Relaxed structures from a DFT study of the Σ3 (22-1)/(001)[1-10] asymmetric tilt grain boundary in CsCl-type IrAl

They can include metastable forms and reference structures, such as a clean host or a free molecule. Learned potentials proposed many of the starting structures, and made any amorphous part.

One form of the boundary (58 Al and 58 Ir atoms), relaxed in r2SCAN:
116
Lattice="8.4672 0 -0.0006 2.1168 6.3504 -0.0004 4.0569 0.3976 29.7549" pbc="T T T"
Ir 1.058 3.175 0
Ir 5.292 3.175 0
Al 3.176 4.586 0.497
Al 7.408 4.585 0.5
Ir 5.302 5.991 0.991
Ir 9.517 5.996 0.986
Al 1.056 1.053 1.504
Al 5.294 1.057 1.521
Ir 3.168 2.46 1.977
Ir 7.414 2.464 1.977
Al 5.292 3.867 2.508
Al 9.528 3.871 2.499
Ir 3.171 5.287 2.954
Ir 7.417 5.27 2.972
Al 3.174 0.316 3.505
Al 7.407 0.337 3.524
Ir 5.298 1.753 3.942
Ir 9.51 1.754 3.963
Al 3.201 3.162 4.473
Al 7.393 3.181 4.533
Ir 5.317 4.564 4.963
Ir 9.513 4.552 4.959
Al 7.41 5.897 5.51
Al 3.156 5.981 5.553
Ir 3.199 1.057 5.897
Ir 7.368 1.138 5.965
Al 9.594 2.262 6.616
Ir 3.185 3.782 6.857
Al 7.202 3.387 7.32
Al 5.178 1.448 7.355
Al 5.154 5.42 7.408
Al 9.555 5.375 7.397
Ir 7.334 5.465 8.818
Ir 3.084 1.238 8.868
Ir 7.31 1.214 8.87
Ir 9.453 3.335 8.88
Ir 5.159 3.385 8.92
Ir 3.095 5.438 9.008
Al 5.199 1.239 10.309
Al 9.431 1.239 10.303
Al 7.326 3.363 10.309
Al 9.422 5.475 10.35
Al 3.063 3.348 10.355
Al 5.23 5.524 10.356
Ir 3.088 1.262 11.882
Ir 7.314 1.257 11.869
Ir 5.21 3.375 11.888
Ir 9.425 3.368 11.898
Ir 7.321 5.491 11.892
Ir 11.552 5.501 11.919
Al 5.204 1.258 13.359
Al 9.433 1.255 13.365
Al 3.087 3.379 13.365
Al 7.316 3.372 13.365
Al 5.201 5.488 13.371
Al 9.439 5.49 13.369
Ir 3.088 1.259 14.862
Ir 7.317 1.256 14.867
Ir 5.205 3.374 14.875
Ir 9.433 3.373 14.88
Ir 7.322 5.491 14.888
Ir 11.551 5.488 14.893
Al 5.2 1.257 16.386
Al 9.438 1.259 16.384
Al 7.323 3.375 16.39
Al 11.551 3.367 16.39
Al 5.206 5.492 16.391
Al 9.435 5.489 16.396
Ir 3.087 1.246 17.836
Ir 7.318 1.256 17.863
Ir 5.213 3.379 17.858
Ir 9.428 3.372 17.867
Ir 7.324 5.49 17.886
Ir 11.551 5.484 17.873
Al 9.409 1.223 19.399
Al 5.217 1.272 19.405
Al 7.313 3.384 19.446
Al 11.575 3.399 19.4
Al 9.439 5.508 19.447
Al 5.207 5.508 19.452
Ir 11.544 1.309 20.747
Ir 9.479 3.362 20.835
Ir 7.305 1.282 20.938
Ir 5.186 3.412 20.876
Ir 7.329 5.533 20.885
Ir 11.555 5.509 20.887
Al 9.484 1.327 22.347
Al 5.083 1.372 22.358
Al 7.437 3.36 22.436
Al 9.46 5.299 22.4
Ir 11.453 2.964 22.898
Al 5.044 4.484 23.14
Ir 7.271 5.609 23.79
Ir 11.44 5.69 23.859
Al 7.228 0.85 24.245
Al 11.483 0.766 24.202
Ir 5.126 2.195 24.796
Ir 9.322 2.183 24.793
Al 7.246 3.566 25.222
Al 11.438 3.584 25.283
Ir 5.129 4.992 25.792
Ir 9.341 4.994 25.813
Al 7.232 6.41 26.231
Al 11.464 6.43 26.25
Ir 7.221 1.476 26.783
Ir 11.468 1.46 26.801
Al 9.347 2.88 27.248
Al 5.111 2.876 27.256
Ir 7.225 4.283 27.778
Ir 11.471 4.287 27.778
Al 9.345 5.69 28.234
Al 13.582 5.694 28.251
Ir 5.122 0.751 28.769
Ir 9.337 0.756 28.764
Al 7.23 2.162 29.256
Al 11.462 2.161 29.259

One form of the boundary (58 Al and 58 Ir atoms), relaxed in r2SCAN:
116
Lattice="8.4672 0 0.0008 2.1168 6.3504 -0.0014 -4.0538 0.4357 29.7175" pbc="T T T"
Ir 1.058 3.175 0
Ir 5.292 3.175 0
Al 3.175 4.582 0.482
Al 7.408 4.589 0.517
Ir 5.298 5.992 0.988
Ir 9.517 5.995 0.989
Al 1.056 1.058 1.511
Al 5.293 1.051 1.513
Ir 3.18 2.458 1.969
Ir 7.405 2.464 1.984
Al 1.052 3.871 2.507
Al 5.294 3.865 2.502
Ir 3.169 5.27 2.932
Ir 7.406 5.287 2.997
Al 3.174 0.329 3.491
Al 7.408 0.322 3.535
Ir 1.049 1.75 3.936
Ir 5.31 1.752 3.97
Al 3.153 3.152 4.465
Al 7.419 3.191 4.525
Ir 5.314 4.547 4.953
Ir 1.019 4.57 4.977
Al 3.18 5.909 5.443
Al 7.431 5.957 5.681
Ir 3.161 1.033 5.891
Ir 7.457 1.157 5.964
Al 5.227 2.292 6.59
Ir 3.149 3.752 6.849
Al 1.178 1.449 7.345
Al 7.633 3.4 7.301
Al 1.196 5.43 7.399
Al 5.258 5.369 7.387
Ir 3.281 1.24 8.844
Ir 7.496 5.463 8.79
Ir 7.49 1.249 8.865
Ir 1.208 3.391 8.909
Ir 5.35 3.354 8.866
Ir 3.243 5.477 8.972
Al 5.38 1.243 10.276
Al 1.157 1.263 10.305
Al 3.291 3.349 10.341
Al 7.49 3.403 10.284
Al 5.402 5.512 10.311
Al 1.114 5.519 10.355
Ir -0.975 1.282 11.854
Ir 3.274 1.27 11.864
Ir 1.14 3.387 11.873
Ir 5.394 3.391 11.875
Ir 3.269 5.514 11.891
Ir 7.494 5.511 11.878
Al 1.148 1.271 13.344
Al 5.385 1.274 13.345
Al 3.267 3.392 13.344
Al 7.501 3.391 13.35
Al 1.152 5.508 13.348
Al 5.379 5.502 13.355
Ir -0.969 1.272 14.846
Ir 3.268 1.274 14.848
Ir 1.149 3.389 14.855
Ir 5.385 3.389 14.863
Ir 3.265 5.504 14.87
Ir 7.502 5.507 14.872
Al 1.154 1.276 16.363
Al 5.381 1.27 16.37
Al -0.968 3.387 16.368
Al 3.266 3.386 16.374
Al 1.148 5.504 16.374
Al 5.385 5.507 16.374
Ir -0.961 1.268 17.84
Ir 3.264 1.264 17.827
Ir 1.139 3.388 17.843
Ir 5.393 3.392 17.845
Ir 3.259 5.509 17.854
Ir 7.508 5.497 17.864
Al 1.131 1.267 19.407
Al 5.419 1.259 19.363
Al -0.957 3.376 19.434
Al 3.242 3.429 19.377
Al 1.153 5.535 19.442
Al 5.376 5.516 19.413
Ir 3.29 1.302 20.746
Ir 5.325 3.388 20.809
Ir -0.963 1.315 20.928
Ir 1.183 3.425 20.852
Ir -0.957 5.529 20.853
Ir 3.252 5.539 20.874
Al 5.337 1.348 22.319
Al 1.275 1.41 22.331
Al -1.1 3.378 22.417
Al 5.355 5.33 22.373
Ir 3.384 3.027 22.869
Al 1.306 4.486 23.128
Ir -0.924 5.621 23.754
Ir 3.372 5.745 23.828
Al -0.898 0.822 24.037
Al 3.353 0.869 24.275
Ir 5.515 2.208 24.741
Ir 1.219 2.232 24.765
Al -0.886 3.587 25.193
Al 3.38 3.626 25.253
Ir 1.223 5.026 25.748
Ir 5.484 5.028 25.782
Al 3.359 6.45 26.227
Al -0.875 6.457 26.183
Ir -0.873 1.492 26.721
Ir 3.364 1.508 26.786
Al 1.239 2.914 27.216
Al 5.481 2.908 27.211
Ir -0.872 4.314 27.734
Ir 3.353 4.321 27.749
Al 1.24 5.728 28.205
Al 5.477 5.721 28.207
Ir -2.984 0.783 28.729
Ir 1.235 0.787 28.73
Al -0.875 2.19 29.201
Al 3.358 2.196 29.236

One form of the boundary (58 Al and 58 Ir atoms), relaxed in r2SCAN:
116
Lattice="8.4672 0 -0.0007 2.1168 6.3504 0.0002 4.2358 0.5131 29.7709" pbc="T T T"
Ir 1.058 3.175 0
Ir 5.292 3.175 0
Al 3.176 4.585 0.486
Al 7.408 4.587 0.501
Ir 5.299 5.992 0.989
Ir 9.518 5.995 0.986
Al 1.057 1.057 1.517
Al 5.293 1.056 1.525
Ir 3.174 2.46 1.975
Ir 7.409 2.465 1.979
Al 5.292 3.865 2.502
Al 9.524 3.868 2.5
Ir 3.171 5.273 2.937
Ir 7.411 5.275 2.973
Al 3.174 0.327 3.507
Al 7.408 0.332 3.529
Ir 5.301 1.758 3.96
Ir 9.515 1.753 3.953
Al 3.176 3.157 4.481
Al 7.407 3.177 4.519
Ir 5.319 4.567 4.948
Ir 9.496 4.572 4.954
Al 3.172 5.924 5.458
Al 7.413 5.923 5.522
Ir 3.174 1.067 5.916
Ir 7.412 1.153 5.971
Ir 3.166 3.764 6.856
Al 5.226 1.589 7.266
Al 9.59 1.581 7.264
Al 7.412 3.438 7.27
Al 5.185 5.388 7.375
Al 9.626 5.396 7.375
Ir 7.414 5.523 8.802
Ir 3.18 1.284 8.872
Ir 7.398 1.28 8.862
Ir 5.258 3.425 8.923
Ir 9.56 3.418 8.922
Ir 3.169 5.515 8.992
Al 5.294 1.29 10.324
Al 9.52 1.3 10.336
Al 7.407 3.435 10.311
Al 3.176 3.403 10.364
Al 5.317 5.569 10.352
Al 9.499 5.553 10.364
Ir 3.18 1.317 11.887
Ir 7.402 1.32 11.872
Ir 5.302 3.435 11.902
Ir 9.514 3.431 11.904
Ir 7.407 5.552 11.902
Ir 11.642 5.558 11.921
Al 5.293 1.317 13.371
Al 9.524 1.315 13.373
Al 3.176 3.437 13.372
Al 7.407 3.433 13.376
Al 5.289 5.547 13.382
Al 9.528 5.55 13.377
Ir 3.177 1.318 14.872
Ir 7.406 1.315 14.871
Ir 5.294 3.433 14.886
Ir 9.524 3.432 14.885
Ir 11.64 5.548 14.899
Ir 7.411 5.55 14.9
Al 5.289 1.315 16.394
Al 9.529 1.318 16.39
Al 7.41 3.432 16.395
Al 11.642 3.429 16.399
Al 9.525 5.548 16.4
Al 5.294 5.55 16.399
Ir 3.175 1.307 17.85
Ir 7.41 1.313 17.869
Ir 5.303 3.435 17.867
Ir 9.516 3.43 17.87
Ir 7.415 5.545 17.899
Ir 11.637 5.548 17.884
Al 5.319 1.312 19.407
Al 9.5 1.297 19.419
Al 11.642 3.462 19.407
Al 5.297 5.565 19.435
Al 9.524 5.576 19.448
Al 7.41 3.43 19.46
Ir 11.649 1.35 20.779
Ir 5.257 3.447 20.849
Ir 9.559 3.44 20.848
Ir 7.419 5.585 20.909
Ir 11.637 5.582 20.899
Ir 7.403 1.342 20.969
Al 5.192 1.469 22.397
Al 9.632 1.478 22.397
Al 7.405 3.427 22.502
Al 5.228 5.284 22.507
Al 9.591 5.276 22.505
Ir 11.651 3.101 22.915
Ir 7.405 5.712 23.8
Ir 11.644 5.798 23.856
Al 7.405 0.942 24.249
Al 11.645 0.941 24.313
Ir 5.322 2.294 24.817
Ir 9.498 2.298 24.823
Al 7.41 3.688 25.252
Al 11.641 3.708 25.29
Ir 5.303 5.112 25.818
Ir 9.516 5.107 25.812
Al 7.409 6.533 26.242
Al 11.643 6.539 26.264
Ir 7.406 1.59 26.799
Ir 11.646 1.592 26.835
Al 5.293 2.997 27.271
Al 9.525 3 27.269
Ir 7.408 4.401 27.792
Ir 11.644 4.405 27.797
Al 9.525 5.809 28.246
Al 13.761 5.808 28.254
Ir 5.3 0.87 28.785
Ir 9.518 0.874 28.782
Al 7.409 2.278 29.271
Al 11.642 2.28 29.285

One form of the boundary (31 Al and 31 Ir atoms), relaxed in r2SCAN:
62
Lattice="4.2336 0 0 -2.1168 6.3504 0.0004 0 1.4109 31.9576" pbc="T T T"
Ir 2.117 0 0
Al 0 1.414 0.506
Ir 2.117 2.821 0.989
Al 0 4.231 1.515
Ir 2.117 5.639 1.969
Al 2.117 0.693 2.495
Ir 0 2.109 2.969
Al 2.117 3.509 3.506
Ir 0 4.929 3.955
Al 2.117 6.342 4.471
Ir 2.117 1.406 4.927
Al 0 2.824 5.608
Ir 2.117 4.261 5.921
Ir 0 0.582 6.872
Al 0 5.429 6.962
Al 2.117 2.064 7.372
Ir 0 2.865 8.529
Ir 2.117 4.831 8.604
Al 0 0.693 9.746
Al 0 5.033 9.944
Al 2.117 2.743 9.999
Ir 2.117 0.705 11.473
Ir 0 2.826 11.498
Ir 2.117 4.94 11.517
Al 0 0.707 12.943
Al 2.117 2.822 12.959
Al 0 4.942 12.958
Ir 2.117 0.707 14.489
Ir 0 2.822 14.481
Ir 2.117 4.94 14.489
Al 0 0.706 15.979
Al 2.117 2.821 15.978
Al 0 4.942 15.98
Ir 0 2.823 17.469
Ir 2.117 4.941 17.476
Ir 0 7.056 17.468
Al 2.117 2.821 18.999
Al 0 4.941 18.999
Al 2.117 7.056 19.015
Ir 0 2.823 20.44
Ir 2.117 4.937 20.46
Ir 0 7.058 20.485
Al 2.117 2.73 22.013
Al 0 5.02 21.959
Al 2.117 7.071 22.212
Ir 0 2.932 23.353
Ir 2.117 4.898 23.428
Al 0 5.699 24.585
Al 2.117 2.334 24.996
Ir 2.117 7.181 25.085
Ir 0 3.502 26.037
Al 2.117 4.939 26.349
Ir 0 6.357 27.03
Al 0 1.421 27.487
Ir 2.117 2.834 28.002
Al 0 4.255 28.452
Ir 2.117 5.654 28.988
Al 0 7.07 29.463
Ir 0 2.124 29.988
Al 2.117 3.532 30.443
Ir 0 4.942 30.969
Al 2.117 6.349 31.452

One form of the boundary (31 Al and 31 Ir atoms), relaxed in r2SCAN:
62
Lattice="4.2336 0 0 -2.1168 6.3504 -0.0029 0 2.4582 31.3932" pbc="T T T"
Al 0 0 0
Ir 2.117 1.41 0.499
Al 0 2.82 0.995
Ir 2.117 4.234 1.495
Al 0 5.642 1.993
Ir 0 0.701 2.493
Al 2.117 2.117 2.992
Ir 0 3.532 3.472
Al 2.117 4.957 4.033
Ir 0 6.344 4.48
Al 0 1.383 5.001
Ir 2.117 2.838 5.444
Al 0 4.179 5.962
Ir 2.117 5.592 6.587
Al 2.117 0.848 6.892
Ir 0 2.081 7.429
Al 2.117 3.408 8.112
Al 0 5.264 8.389
Ir 2.117 1.214 9.537
Ir 2.117 5.433 9.716
Ir 0 3.323 9.826
Al 0 1.19 11.114
Al 2.117 3.325 11.193
Al 0 5.483 11.194
Ir 2.117 1.221 12.692
Ir 0 3.334 12.731
Ir 2.117 5.465 12.7
Al 0 1.224 14.185
Al 2.117 3.34 14.195
Al 0 5.453 14.191
Ir 0 3.335 15.707
Ir 2.117 5.46 15.687
Ir 0 7.572 15.694
Al 2.117 3.342 17.203
Al 0 5.455 17.2
Al 2.117 7.57 17.209
Ir 0 3.329 18.694
Ir 2.117 5.46 18.664
Ir 0 7.573 18.702
Al 2.117 3.311 20.2
Al 0 5.469 20.201
Al 2.117 7.604 20.28
Ir 2.117 5.472 21.568
Ir 0 3.361 21.678
Ir 0 7.581 21.857
Al 2.117 3.531 23.005
Al 0 5.387 23.283
Ir 2.117 6.713 23.965
Al 0 7.946 24.502
Ir 0 3.203 24.807
Al 2.117 4.615 25.432
Ir 0 5.956 25.95
Al 2.117 7.411 26.394
Ir 2.117 2.451 26.915
Al 0 3.837 27.361
Ir 2.117 5.262 27.922
Al 0 6.677 28.403
Ir 2.117 8.093 28.901
Al 2.117 3.152 29.401
Ir 0 4.56 29.9
Al 2.117 5.974 30.4
Ir 0 7.384 30.896

One form of the boundary (31 Al and 31 Ir atoms), relaxed in r2SCAN:
62
Lattice="4.2336 0 0 -2.1168 6.3504 -0.0002 0 0.6443 32.2656" pbc="T T T"
Ir 0 0 0
Al 2.117 1.409 0.504
Ir 0 2.818 0.99
Al 2.117 4.23 1.503
Ir 0 5.638 1.978
Al 0 0.694 2.505
Ir 2.117 2.107 2.977
Al 0 3.509 3.495
Ir 2.117 4.925 3.952
Al 0 6.353 4.51
Ir 0 1.386 4.95
Al 2.117 2.806 5.593
Ir 0 4.227 5.911
Al 2.117 5.499 6.569
Ir 2.117 0.669 6.917
Al 0 2.266 7.433
Ir 0 4.595 8.639
Ir 0 0.229 8.789
Al 2.117 0.45 10.048
Al 2.117 4.367 10.006
Al 0 2.464 10.073
Ir 0 4.566 11.628
Ir 0 0.314 11.657
Ir 2.117 2.437 11.65
Al 2.117 0.316 13.105
Al 0 2.438 13.107
Al 2.117 4.559 13.096
Ir 0 0.322 14.639
Ir 0 4.554 14.624
Ir 2.117 2.439 14.653
Al 2.117 0.322 16.133
Al 0 2.439 16.137
Al 2.117 4.555 16.129
Ir 2.117 2.44 17.642
Ir 0 4.555 17.613
Ir 2.117 6.672 17.627
Al 0 2.435 19.17
Al 2.117 4.556 19.159
Al 0 6.677 19.161
Ir 2.117 2.427 20.638
Ir 0 4.556 20.615
Ir 2.117 6.68 20.609
Al 2.117 4.53 22.193
Al 0 6.543 22.218
Al 0 2.626 22.26
Ir 2.117 6.765 23.476
Ir 2.117 2.399 23.627
Al 2.117 4.728 24.833
Ir 0 6.324 25.348
Al 0 1.495 25.697
Ir 2.117 2.767 26.354
Al 0 4.187 26.672
Ir 2.117 5.607 27.316
Al 2.117 0.641 27.756
Ir 0 2.068 28.314
Al 2.117 3.485 28.77
Ir 0 4.887 29.289
Al 2.117 6.299 29.761
Ir 2.117 1.355 30.288
Al 0 2.764 30.763
Ir 2.117 4.175 31.276
Al 0 5.584 31.761
